Relaxed structures from a DFT study of C on N's site next to interstitial H in Si3N4 (P63/m)

They can include metastable forms and reference structures, such as a clean host or a free molecule. Learned potentials proposed many of the starting structures, and made any amorphous part.

A periodic cell (CHN95Si72, charge +2), relaxed in HSE06:
169
Lattice="0 -13.1593 0 11.3963 -6.5797 0 -3.7988 6.5797 11.6104" pbc="T T T"
N 8.616 -15.332 0.724
Si 5.392 -14.679 0.72
Si 10.016 -14.321 0.724
N 5.198 -12.955 0.709
N 1.376 -11.184 0.709
Si -0.214 -10.49 0.72
Si 7.383 -10.478 0.737
N -0.002 -8.774 0.726
N 4.821 -8.759 0.709
N 7.597 -8.771 0.726
Si 1.583 -8.105 0.737
Si 9.18 -8.094 0.724
Si 6.217 -7.729 0.72
N 9.005 -6.376 0.724
N 5.17 -4.611 0.724
Si 3.595 -3.904 0.724
N 3.8 -2.194 0.726
Si 2.428 -1.155 0.737
N 8.999 -11.178 0.768
N 1.382 -6.356 0.768
N 1.014 -2.204 0.768
N 10.38 -17.577 2.17
Si 7.808 -15.837 2.172
N 6.232 -15.12 2.17
N 10.012 -13.373 2.188
N 2.432 -13.336 2.157
Si 5.16 -12.014 2.164
Si 9.724 -11.686 2.24
Si 2.21 -11.622 2.163
N 3.798 -10.966 2.151
N 6.534 -10.964 2.157
Si 4.025 -9.262 2.164
N 2.428 -8.598 2.157
N 10.003 -8.564 2.188
N 6.179 -6.781 2.17
Si 1.458 -5.474 2.24
Si 8.971 -5.424 2.172
Si 6.011 -5.058 2.172
N 2.776 -4.381 2.188
N 7.597 -4.386 2.169
Si 0.212 -2.579 2.24
N -0.001 -4.386 2.783
N 8.617 -15.35 3.625
Si 5.412 -14.669 3.625
Si 10.023 -14.355 3.63
N 5.207 -12.95 3.622
N 8.82 -11.261 3.614
N 1.376 -11.195 3.622
Si -0.215 -10.512 3.625
Si 7.297 -10.466 3.621
N 0.007 -8.798 3.627
N 4.811 -8.753 3.622
N 7.571 -8.767 3.627
Si 1.615 -8.186 3.621
Si 9.147 -8.083 3.63
Si 6.198 -7.717 3.625
N 1.543 -6.469 3.614
N 8.989 -6.368 3.625
N 5.185 -4.601 3.625
Si 3.621 -3.881 3.63
N 3.816 -2.174 3.627
N 1.031 -2.008 3.614
Si 2.482 -1.087 3.621
C -0.001 -4.386 4.457
Si 9.714 -11.709 4.995
Si 1.484 -5.472 4.995
Si 0.197 -2.558 4.995
Si 5.162 -12.013 5.081
Si 2.21 -11.623 5.081
N 3.798 -10.966 5.071
N 6.542 -10.966 5.089
Si 4.023 -9.261 5.081
N 2.426 -8.59 5.089
N -1.438 -6.827 5.082
N 6.179 -6.78 5.08
Si 8.971 -5.423 5.083
Si 6.012 -5.058 5.083
N 2.832 -4.41 5.081
N 7.597 -4.386 5.087
Si 7.808 -2.678 5.083
N 6.234 -1.961 5.08
N -1.396 -1.922 5.081
N 2.427 -0.183 5.089
N -1.017 2.161 5.08
N 8.609 -15.355 6.545
N 5.205 -12.957 6.532
N 1.371 -11.189 6.532
N 8.991 -11.188 6.491
Si -0.215 -10.499 6.532
Si 7.373 -10.471 6.517
N -0.006 -8.778 6.532
N 4.819 -8.752 6.532
N 7.595 -8.766 6.532
Si 1.582 -8.118 6.517
Si 9.166 -8.068 6.532
Si -1.395 -7.767 6.532
Si 6.21 -7.724 6.532
N 1.394 -6.358 6.491
N 8.988 -6.358 6.545
N 5.194 -4.605 6.545
Si 3.624 -3.904 6.532
N 1.009 -2.193 6.491
N 3.806 -2.195 6.531
Si 5.4 -1.516 6.532
Si 2.44 -1.15 6.517
H 0 -4.386 6.757
N -0.001 -4.386 7.78
Si 5.179 -12.006 7.979
N 3.798 -10.966 7.978
N 6.597 -10.997 7.973
Si 4.008 -9.25 7.979
N 2.425 -8.527 7.973
N -1.428 -6.806 7.986
N 6.186 -6.783 7.987
Si 1.483 -5.481 7.971
Si -1.691 -5.124 7.971
Si 6.016 -5.063 7.999
N 2.809 -4.413 7.986
N 7.597 -4.386 8.028
Si 7.802 -2.678 7.999
Si 0.206 -2.554 7.971
N 6.227 -1.966 7.987
N -1.383 -1.94 7.986
N 2.372 -0.215 7.973
Si -2.422 1.162 7.999
Si 2.207 1.517 7.979
N -1.018 2.169 7.987
Si 7.376 -10.477 9.43
N -0.004 -8.778 9.434
N 4.816 -8.756 9.431
N 7.595 -8.768 9.434
Si 1.586 -8.113 9.43
Si -1.389 -7.756 9.449
Si 6.21 -7.731 9.435
N 1.394 -6.373 9.42
N -2.418 -4.601 9.42
Si 3.612 -3.904 9.449
N 1.022 -2.185 9.42
N 3.804 -2.194 9.434
Si -2.225 -1.499 9.449
Si 5.395 -1.513 9.435
Si 2.434 -1.149 9.43
N 5.203 0.207 9.431
N 1.375 1.97 9.431
Si -0.209 2.664 9.435
N 5.19 -4.607 9.458
N -2.405 0.219 9.458
N -2.787 4.388 9.458
N 0 -4.386 10.797
Si 5.175 -12.006 10.882
N 3.798 -10.966 10.885
N 6.582 -10.989 10.877
Si 4.01 -9.253 10.883
N 2.426 -8.544 10.877
N -1.427 -6.795 10.889
N 6.188 -6.785 10.892
Si 1.388 -5.423 10.88
Si -1.593 -5.071 10.88
Si 6.01 -5.07 10.912
N 2.799 -4.418 10.889
Si 0.203 -2.665 10.88
Si 7.798 -2.67 10.912
N 6.224 -1.967 10.892
N -1.373 -1.946 10.889
N 2.387 -0.206 10.877
Si -2.414 1.161 10.912
Si 2.209 1.521 10.882
N -1.017 2.172 10.892
N 7.597 -4.386 11.013

A periodic cell (CHN95Si72), relaxed in HSE06:
169
Lattice="0 -13.1593 0 11.3963 -6.5797 0 -3.7988 6.5797 11.6104" pbc="T T T"
N 8.613 -15.334 0.729
Si 5.388 -14.696 0.728
Si 10.013 -14.311 0.725
N 5.218 -12.972 0.723
N 1.384 -11.174 0.733
N 8.967 -11.193 0.725
Si -0.212 -10.488 0.725
Si 7.386 -10.486 0.725
N -0.008 -8.777 0.713
N 4.878 -8.807 0.708
N 7.616 -8.775 0.727
Si 1.571 -8.078 0.674
Si 9.198 -8.095 0.724
Si 6.237 -7.741 0.72
N 1.357 -6.353 0.703
N 9.004 -6.374 0.724
N 5.165 -4.62 0.726
Si 3.579 -3.919 0.725
N 1.02 -2.179 0.722
N 3.795 -2.204 0.729
Si 2.419 -1.16 0.724
N 10.38 -17.568 2.176
Si 7.807 -15.836 2.179
N 6.221 -15.142 2.181
N 2.382 -13.377 2.177
N 9.984 -13.365 2.178
Si 5.2 -12.042 2.18
Si 2.213 -11.657 2.177
Si 9.797 -11.641 2.178
N 3.815 -11.019 2.179
N 6.58 -10.992 2.178
Si 4.098 -9.332 2.177
N 10.035 -8.536 2.174
C 2.562 -8.362 2.177
H 3.133 -7.417 2.176
N 6.183 -6.794 2.177
Si 1.349 -5.428 2.177
Si 8.976 -5.426 2.174
Si 6.004 -5.068 2.176
N -0.015 -4.378 2.177
N 2.773 -4.43 2.177
N 7.594 -4.391 2.176
Si 0.213 -2.67 2.175
N 8.613 -15.333 3.629
Si 5.388 -14.696 3.634
Si 10.013 -14.311 3.631
N 5.219 -12.972 3.636
N 1.384 -11.174 3.622
N 8.967 -11.193 3.63
Si -0.211 -10.488 3.628
Si 7.386 -10.486 3.631
N -0.007 -8.777 3.64
N 4.878 -8.807 3.646
N 7.616 -8.775 3.624
Si 9.198 -8.095 3.623
Si 6.237 -7.741 3.634
N 9.004 -6.373 3.624
N 5.165 -4.62 3.627
Si 3.578 -3.919 3.629
N 1.021 -2.18 3.628
N 3.795 -2.204 3.628
Si 2.42 -1.16 3.63
Si 1.571 -8.078 3.679
N 1.357 -6.353 3.651
Si 5.18 -12.011 5.081
Si 2.212 -11.637 5.079
N 3.801 -10.969 5.08
N 6.583 -10.993 5.082
Si 4.017 -9.253 5.084
N 2.435 -8.534 5.114
N -1.413 -6.782 5.082
N 6.19 -6.786 5.079
Si 1.361 -5.414 5.095
Si 8.975 -5.426 5.075
Si -1.597 -5.058 5.083
Si 6.005 -5.062 5.079
N -0.012 -4.374 5.095
N 2.774 -4.408 5.084
N 7.596 -4.388 5.076
Si 0.21 -2.666 5.081
Si 7.809 -2.674 5.082
N -1.368 -1.958 5.074
N 6.223 -1.98 5.085
N 2.39 -0.203 5.075
N -1.016 2.169 5.078
N 8.618 -15.332 6.531
N 5.206 -12.957 6.532
N 1.373 -11.189 6.529
N 8.967 -11.189 6.535
Si -0.211 -10.484 6.529
Si 7.384 -10.487 6.533
N 0.002 -8.77 6.537
N 4.821 -8.755 6.539
N 7.597 -8.772 6.526
Si 9.186 -8.096 6.52
Si -1.378 -7.73 6.533
Si 6.218 -7.733 6.533
N 1.397 -6.37 6.543
N 9 -6.373 6.525
N 5.168 -4.612 6.529
Si 3.584 -3.908 6.532
N 1.022 -2.17 6.529
N 3.798 -2.193 6.531
Si 5.388 -1.522 6.533
Si 2.421 -1.15 6.53
Si 1.593 -8.092 6.554
Si 5.176 -12.006 7.982
N 3.798 -10.965 7.983
N 6.577 -10.986 7.984
Si 4.012 -9.251 7.988
N 2.429 -8.546 7.998
N -1.408 -6.78 7.984
N 6.188 -6.782 7.982
Si 1.375 -5.423 7.992
Si -1.591 -5.056 7.985
Si 6.005 -5.058 7.981
N -0.002 -4.382 7.989
N 2.777 -4.405 7.984
N 7.595 -4.382 7.975
Si 0.213 -2.668 7.979
Si 7.809 -2.67 7.981
N -1.371 -1.964 7.965
N 6.225 -1.968 7.983
N 2.393 -0.202 7.981
Si -2.424 1.157 7.973
Si 2.208 1.521 7.982
N -1.02 2.175 7.978
Si 7.386 -10.485 9.434
N -0.001 -8.772 9.437
N 4.821 -8.755 9.438
N 7.599 -8.77 9.427
Si 1.589 -8.1 9.443
Si -1.378 -7.729 9.434
Si 6.219 -7.731 9.433
N 1.405 -6.376 9.44
N -2.426 -4.609 9.437
N 5.168 -4.61 9.43
Si 3.585 -3.907 9.434
N 1.022 -2.173 9.427
N 3.799 -2.193 9.435
Si -2.206 -1.512 9.41
Si 5.388 -1.518 9.433
Si 2.421 -1.153 9.431
N -2.402 0.211 9.421
N 5.203 0.205 9.432
N 1.37 1.967 9.433
Si -0.214 2.673 9.431
N -2.779 4.41 9.431
N -1.365 -1.954 10.85
Si 5.177 -12.007 10.883
N 3.798 -10.968 10.885
N 6.582 -10.991 10.885
Si 4.011 -9.255 10.887
N 2.424 -8.56 10.889
N -1.409 -6.782 10.889
N 6.184 -6.783 10.884
Si 1.381 -5.43 10.89
Si -1.587 -5.057 10.887
Si 6.001 -5.059 10.882
N 0.002 -4.388 10.888
N 2.784 -4.413 10.885
N 7.585 -4.374 10.869
Si 0.218 -2.672 10.882
Si 7.807 -2.666 10.879
N 6.229 -1.958 10.882
N 2.392 -0.206 10.884
Si -2.437 1.166 10.869
Si 2.207 1.517 10.884
N -1.025 2.171 10.88

A periodic cell (CHN95Si72, charge -2), relaxed in HSE06:
169
Lattice="0 -13.1593 0 11.3963 -6.5797 0 -3.7988 6.5797 11.6104" pbc="T T T"
Si 5.387 -14.675 0.726
Si 10.013 -14.321 0.749
N 5.198 -12.95 0.72
N 1.369 -11.195 0.717
N 8.967 -11.207 0.744
Si -0.214 -10.49 0.731
Si 7.39 -10.491 0.726
N 0.001 -8.779 0.741
N 7.601 -8.777 0.722
N 4.818 -8.75 0.723
Si 1.589 -8.102 0.732
Si 9.193 -8.102 0.722
Si 6.225 -7.734 0.719
N 1.416 -6.379 0.729
N 9.002 -6.377 0.731
N 5.164 -4.615 0.719
Si 3.583 -3.905 0.723
N 1.015 -2.181 0.703
N 3.797 -2.19 0.718
Si 2.41 -1.158 0.712
N 8.61 -15.335 0.755
N 10.378 -17.57 2.18
Si 7.807 -15.829 2.233
N 6.221 -15.115 2.172
N 2.381 -13.361 2.164
N 9.984 -13.378 2.198
Si 5.165 -11.992 2.165
Si 9.807 -11.657 2.19
Si 2.204 -11.638 2.169
N 3.789 -10.954 2.156
N 6.576 -10.988 2.175
Si 4.009 -9.244 2.176
N 10.026 -8.569 2.166
N 2.425 -8.542 2.184
N 6.205 -6.793 2.168
Si 1.386 -5.426 2.179
Si 8.97 -5.429 2.185
Si 6.005 -5.065 2.172
N 0 -4.396 2.186
N 2.774 -4.395 2.171
N 7.594 -4.39 2.157
Si 0.215 -2.682 2.158
Si 5.381 -14.645 3.615
N 5.165 -12.925 3.609
N 1.379 -11.173 3.617
N 8.965 -11.208 3.635
Si -0.215 -10.483 3.633
Si 7.386 -10.501 3.628
N -0.005 -8.771 3.638
N 4.83 -8.761 3.619
N 7.611 -8.795 3.608
Si 1.584 -8.092 3.635
Si 9.198 -8.116 3.62
Si 6.24 -7.746 3.62
N 1.417 -6.37 3.63
N 9.046 -6.4 3.617
N 5.159 -4.637 3.599
Si 3.594 -3.903 3.633
N 1.006 -2.16 3.614
N 3.796 -2.182 3.609
Si 2.416 -1.15 3.62
N 8.584 -15.343 3.69
Si 9.977 -14.337 3.658
N 7.631 -4.442 4.966
N 6.21 -1.857 5.044
Si 5.166 -12.008 5.081
Si 2.209 -11.625 5.072
N 3.798 -10.952 5.072
N 6.576 -10.994 5.08
Si 4.026 -9.243 5.079
N 2.452 -8.526 5.074
N -1.353 -6.768 5.08
N 6.236 -6.823 5.058
Si 1.381 -5.407 5.075
Si 8.991 -5.439 5.07
Si -1.586 -5.062 5.084
Si 6.011 -5.082 5.077
N -0.007 -4.377 5.084
N 2.725 -4.343 5.058
Si 0.213 -2.668 5.073
N -1.379 -1.987 5.076
N 2.367 -0.188 5.065
N -0.988 2.152 5.084
Si 7.73 -2.713 5.251
N 8.768 -15.306 6.533
N 5.167 -12.945 6.531
N 1.389 -11.176 6.528
N 8.964 -11.202 6.533
Si -0.201 -10.475 6.531
Si 7.384 -10.494 6.533
N 0.07 -8.766 6.534
N 4.828 -8.753 6.537
N 7.601 -8.786 6.533
Si 1.637 -8.076 6.534
Si 9.188 -8.106 6.531
Si -1.291 -7.709 6.534
Si 6.229 -7.721 6.536
N 1.425 -6.356 6.532
N 9.033 -6.386 6.533
C 5.157 -4.632 6.535
Si 3.587 -3.898 6.532
H 6.92 -3.185 6.532
N 3.752 -2.159 6.529
N 0.992 -2.14 6.527
Si 5.365 -1.537 6.531
Si 2.4 -1.128 6.526
Si 7.73 -2.713 7.814
Si 5.165 -12.009 7.983
N 3.798 -10.952 7.99
N 6.576 -10.994 7.986
Si 4.027 -9.243 7.996
N 2.452 -8.525 7.995
N -1.355 -6.767 7.989
N 6.236 -6.825 8.015
Si 1.38 -5.406 7.987
Si -1.587 -5.062 7.983
Si 6.012 -5.083 7.993
N -0.008 -4.376 7.979
N 2.726 -4.343 8.006
Si 0.212 -2.667 7.979
N -1.38 -1.987 7.986
N 6.211 -1.856 8.017
N 2.369 -0.187 7.987
Si -2.405 1.141 7.997
Si 2.209 1.535 7.984
N -0.989 2.153 7.978
N 7.631 -4.442 8.101
Si 7.384 -10.501 9.439
N -0.005 -8.769 9.43
Si 1.584 -8.092 9.434
Si -1.42 -7.756 9.411
N 1.414 -6.369 9.433
N -2.431 -4.626 9.433
Si 3.597 -3.905 9.429
N 1.007 -2.157 9.436
N 3.797 -2.183 9.447
Si -2.201 -1.536 9.442
Si 5.384 -1.486 9.446
Si 2.42 -1.149 9.429
N -2.349 0.18 9.45
N 1.378 1.987 9.437
Si -0.215 2.678 9.429
N -2.811 4.394 9.376
N 4.829 -8.762 9.458
N 7.61 -8.796 9.459
Si 6.237 -7.748 9.454
N 5.161 -4.64 9.472
N 5.167 0.233 9.454
Si 7.81 -2.674 10.832
Si 5.162 -11.995 10.899
N 3.789 -10.955 10.899
N 6.575 -10.991 10.893
Si 4.008 -9.244 10.909
N 2.425 -8.537 10.886
N -1.42 -6.795 10.873
N 6.206 -6.799 10.908
Si 1.384 -5.423 10.88
Si -1.591 -5.074 10.878
Si 6.008 -5.072 10.899
N -0.002 -4.391 10.878
N 2.776 -4.397 10.891
N 7.596 -4.394 10.915
Si 0.213 -2.677 10.885
N -1.374 -1.989 10.899
N 6.224 -1.961 10.886
N 2.388 -0.2 10.883
Si -2.422 1.15 10.884
Si 2.204 1.525 10.885
N -1.02 2.173 10.882

A periodic cell (CHN95Si72, charge +2), relaxed in DD-r2SCAN (24.8% exact exchange):
169
Lattice="0 -13.1054 0 11.3496 -6.5527 0 -3.7832 6.5527 11.5686" pbc="T T T"
N 8.579 -15.27 0.721
Si 5.369 -14.616 0.717
Si 9.974 -14.264 0.721
N 5.177 -12.899 0.706
N 1.373 -11.139 0.706
Si -0.21 -10.448 0.717
Si 7.356 -10.436 0.734
N -0.002 -8.738 0.723
N 4.799 -8.724 0.706
N 7.566 -8.735 0.723
Si 1.576 -8.07 0.733
Si 9.142 -8.058 0.721
Si 6.189 -7.7 0.718
N 8.968 -6.348 0.721
N 5.151 -4.593 0.721
Si 3.583 -3.888 0.721
N 3.784 -2.185 0.723
Si 2.417 -1.152 0.734
N 8.964 -11.134 0.765
N 1.376 -6.328 0.765
N 1.008 -2.196 0.765
N 2.423 -13.285 2.149
N 3.783 -10.921 2.143
N 6.51 -10.917 2.149
N 2.416 -8.561 2.149
N 10.34 -17.503 2.162
Si 7.774 -15.771 2.164
N 6.205 -15.057 2.162
N 9.972 -13.321 2.18
Si 5.142 -11.962 2.155
Si 2.202 -11.577 2.155
Si 9.686 -11.64 2.231
Si 4.005 -9.223 2.156
N 9.96 -8.528 2.18
N 6.154 -6.756 2.162
Si 1.454 -5.449 2.231
Si 8.937 -5.4 2.164
Si 5.988 -5.039 2.164
N 2.767 -4.362 2.18
N 7.566 -4.368 2.161
Si 0.209 -2.568 2.231
N 0 -4.368 2.76
N 8.58 -15.288 3.612
Si 5.389 -14.605 3.612
Si 9.981 -14.299 3.616
N 5.187 -12.894 3.609
N 1.372 -11.151 3.609
N 8.787 -11.216 3.6
Si -0.211 -10.47 3.612
Si 7.271 -10.424 3.607
N 0.008 -8.762 3.614
N 4.789 -8.718 3.609
N 7.54 -8.731 3.614
Si 1.608 -8.149 3.607
Si 9.108 -8.047 3.616
Si 6.17 -7.688 3.612
N 1.537 -6.439 3.6
N 8.952 -6.339 3.612
N 5.166 -4.583 3.612
Si 3.609 -3.864 3.616
N 3.801 -2.165 3.614
N 1.025 -2.002 3.6
Si 2.469 -1.085 3.607
C 0 -4.368 4.454
Si 9.671 -11.665 4.978
Si 1.483 -5.449 4.978
Si 0.194 -2.543 4.978
Si 5.143 -11.961 5.063
Si 2.202 -11.579 5.063
N 3.783 -10.921 5.053
N 6.518 -10.919 5.071
Si 4.004 -9.223 5.063
N 2.414 -8.554 5.071
N -1.432 -6.802 5.063
N 6.153 -6.754 5.062
Si 8.936 -5.399 5.064
Si 5.989 -5.039 5.064
N 2.823 -4.391 5.063
N 7.566 -4.368 5.069
Si 7.774 -2.667 5.064
N 6.207 -1.952 5.062
N -1.392 -1.912 5.063
N 2.417 -0.185 5.071
N -1.011 2.154 5.062
N 8.572 -15.293 6.521
N 5.184 -12.901 6.508
N 1.368 -11.145 6.508
N 8.955 -11.144 6.468
Si -0.211 -10.457 6.509
Si 7.344 -10.428 6.493
N -0.006 -8.743 6.508
N 4.797 -8.717 6.508
N 7.564 -8.729 6.508
Si 1.575 -8.083 6.493
Si 9.127 -8.033 6.509
Si -1.39 -7.737 6.509
Si 6.182 -7.694 6.509
N 1.39 -6.33 6.468
N 8.951 -6.33 6.521
N 5.175 -4.587 6.521
Si 3.612 -3.888 6.509
N 1.003 -2.183 6.468
N 3.791 -2.186 6.508
Si 5.378 -1.507 6.509
Si 2.43 -1.147 6.493
H 0 -4.368 6.739
N 0 -4.368 7.755
N 3.783 -10.921 7.949
N 6.572 -10.949 7.944
N 2.413 -8.492 7.944
Si 1.479 -5.457 7.943
Si -1.683 -5.105 7.943
Si 0.203 -2.543 7.943
N 2.364 -0.216 7.944
Si 5.16 -11.955 7.95
Si 3.99 -9.212 7.95
N -1.421 -6.78 7.957
N 6.16 -6.757 7.958
Si 5.992 -5.044 7.97
N 2.799 -4.392 7.957
N 7.566 -4.368 7.997
Si 7.768 -2.667 7.97
N 6.2 -1.956 7.958
N -1.379 -1.932 7.957
Si -2.411 1.159 7.97
Si 2.2 1.509 7.95
N -1.011 2.161 7.958
Si 7.348 -10.434 9.396
N -0.004 -8.742 9.4
N 4.794 -8.721 9.397
N 7.564 -8.732 9.4
Si 1.579 -8.077 9.396
Si -1.384 -7.726 9.415
Si 6.183 -7.701 9.401
N 1.389 -6.345 9.385
N -2.406 -4.584 9.385
N 5.171 -4.589 9.424
Si 3.599 -3.888 9.415
N 1.016 -2.177 9.386
N 3.789 -2.185 9.4
Si -2.216 -1.491 9.415
Si 5.372 -1.504 9.401
Si 2.422 -1.146 9.396
N -2.395 0.22 9.424
N 5.183 0.208 9.397
N 1.372 1.96 9.397
Si -0.206 2.652 9.401
N -2.777 4.369 9.424
Si 5.156 -11.955 10.843
N 3.783 -10.921 10.846
N 6.557 -10.943 10.838
Si 3.992 -9.215 10.843
N 2.414 -8.508 10.838
N -1.421 -6.769 10.849
Si 1.385 -5.399 10.84
Si -1.585 -5.052 10.84
N 0 -4.368 10.758
N 2.79 -4.398 10.849
Si 0.2 -2.654 10.84
N -1.369 -1.938 10.849
N 2.377 -0.207 10.838
Si 2.201 1.512 10.843
N 6.163 -6.759 10.853
Si 5.987 -5.051 10.872
Si 7.764 -2.659 10.872
N 6.197 -1.957 10.853
Si -2.402 1.158 10.872
N -1.011 2.165 10.853
N 7.566 -4.368 10.97

A periodic cell (CHN95Si72), relaxed in DD-r2SCAN (24.8% exact exchange):
169
Lattice="0 -13.1054 0 11.3496 -6.5527 0 -3.7832 6.5527 11.5686" pbc="T T T"
N 8.575 -15.273 0.727
Si 5.365 -14.633 0.726
Si 9.969 -14.255 0.723
N 5.197 -12.917 0.721
N 1.38 -11.13 0.731
N 8.932 -11.149 0.723
Si -0.208 -10.446 0.723
Si 7.358 -10.444 0.723
N 4.856 -8.772 0.706
N -0.008 -8.741 0.711
N 7.584 -8.739 0.725
Si 9.159 -8.059 0.722
Si 1.563 -8.042 0.672
Si 6.209 -7.712 0.718
N 1.351 -6.324 0.701
N 8.967 -6.345 0.722
N 5.146 -4.602 0.723
Si 3.566 -3.904 0.723
N 1.014 -2.172 0.72
N 3.779 -2.195 0.726
Si 2.407 -1.158 0.722
N 10.339 -17.495 2.169
Si 7.772 -15.771 2.171
N 6.192 -15.079 2.173
N 2.373 -13.324 2.17
N 9.943 -13.313 2.171
Si 5.18 -11.991 2.172
Si 2.205 -11.612 2.17
Si 9.758 -11.596 2.17
N 3.8 -10.975 2.171
N 6.556 -10.947 2.171
Si 4.079 -9.294 2.17
N 9.991 -8.5 2.166
C 2.547 -8.33 2.169
H 3.121 -7.391 2.169
N 6.157 -6.769 2.169
Si 1.344 -5.403 2.17
Si 8.94 -5.402 2.167
Si 5.98 -5.05 2.169
N -0.015 -4.36 2.17
N 2.763 -4.411 2.169
N 7.563 -4.374 2.169
Si 0.209 -2.659 2.168
N 8.575 -15.273 3.616
Si 5.365 -14.634 3.621
Si 9.969 -14.255 3.618
N 5.197 -12.917 3.624
N 1.38 -11.13 3.609
N 8.932 -11.149 3.618
Si -0.208 -10.446 3.615
Si 7.358 -10.444 3.619
N 4.855 -8.773 3.634
N -0.008 -8.741 3.627
N 7.584 -8.739 3.612
Si 9.159 -8.059 3.61
Si 6.209 -7.712 3.621
N 1.351 -6.324 3.638
N 8.967 -6.345 3.612
N 5.146 -4.602 3.614
Si 3.566 -3.904 3.616
N 1.014 -2.172 3.616
N 3.779 -2.195 3.616
Si 2.408 -1.158 3.617
Si 1.563 -8.042 3.667
Si 5.161 -11.96 5.063
Si 2.203 -11.592 5.061
N 3.785 -10.924 5.063
N 6.558 -10.947 5.064
Si 3.998 -9.215 5.066
N 2.422 -8.498 5.096
N -1.408 -6.757 5.064
N 6.165 -6.761 5.062
Si 1.357 -5.39 5.077
Si 8.94 -5.402 5.057
Si -1.589 -5.04 5.066
Si 5.981 -5.044 5.061
N -0.013 -4.357 5.077
N 2.764 -4.389 5.066
N 7.565 -4.37 5.058
Si 0.206 -2.655 5.063
Si 7.774 -2.664 5.064
N 6.195 -1.971 5.067
N -1.365 -1.949 5.056
N 2.38 -0.205 5.058
N -1.01 2.161 5.06
N 8.58 -15.271 6.507
N 5.184 -12.902 6.509
N 1.369 -11.145 6.506
N 8.932 -11.144 6.512
Si -0.207 -10.442 6.506
Si 7.356 -10.445 6.51
N 0.002 -8.734 6.514
N 4.799 -8.721 6.516
N 7.566 -8.737 6.503
Si 1.585 -8.057 6.531
Si 9.147 -8.06 6.497
Si -1.375 -7.701 6.51
Si 6.191 -7.704 6.509
N 1.391 -6.341 6.52
N 8.963 -6.345 6.502
N 5.148 -4.595 6.506
Si 3.572 -3.893 6.509
N 1.015 -2.163 6.506
N 3.782 -2.184 6.508
Si 5.365 -1.513 6.51
Si 2.409 -1.148 6.507
N 7.563 -4.365 7.946
N -1.367 -1.955 7.937
Si -2.412 1.154 7.945
Si 5.156 -11.955 7.954
N 3.782 -10.921 7.955
N 6.552 -10.94 7.956
Si 3.993 -9.213 7.959
N 2.416 -8.511 7.97
N -1.402 -6.755 7.956
N 6.163 -6.757 7.954
Si 1.37 -5.399 7.964
Si -1.584 -5.039 7.957
Si 5.981 -5.041 7.952
N -0.002 -4.364 7.961
N 2.768 -4.386 7.956
Si 0.209 -2.657 7.95
Si 7.774 -2.659 7.953
N 6.197 -1.959 7.955
N 2.383 -0.204 7.952
Si 2.199 1.512 7.953
N -1.014 2.167 7.95
Si 7.358 -10.443 9.4
N -0.002 -8.736 9.404
N 4.798 -8.721 9.405
N 7.568 -8.735 9.394
Si 1.582 -8.065 9.41
Si -1.375 -7.7 9.401
Si 6.192 -7.702 9.4
N 1.399 -6.348 9.407
N -2.414 -4.591 9.404
N 5.149 -4.592 9.397
Si 3.573 -3.892 9.401
N 1.015 -2.166 9.394
N 3.783 -2.185 9.401
Si -2.199 -1.503 9.377
Si 5.365 -1.509 9.399
Si 2.409 -1.151 9.397
N -2.392 0.212 9.388
N 5.182 0.206 9.399
N 1.366 1.958 9.4
Si -0.211 2.661 9.398
N -2.77 4.391 9.397
Si 5.157 -11.956 10.844
N 3.782 -10.924 10.847
N 6.556 -10.945 10.846
Si 3.992 -9.217 10.848
N 2.412 -8.524 10.85
N 6.159 -6.758 10.845
Si -1.58 -5.039 10.848
Si 5.977 -5.041 10.843
N 0.002 -4.37 10.85
N 2.774 -4.394 10.846
N 7.554 -4.357 10.83
Si 0.214 -2.661 10.843
Si 7.772 -2.655 10.841
N -1.361 -1.945 10.812
N 6.201 -1.949 10.843
N 2.383 -0.208 10.845
Si -2.426 1.163 10.83
Si 2.198 1.508 10.845
N -1.019 2.164 10.841
N -1.404 -6.757 10.85
Si 1.377 -5.406 10.851
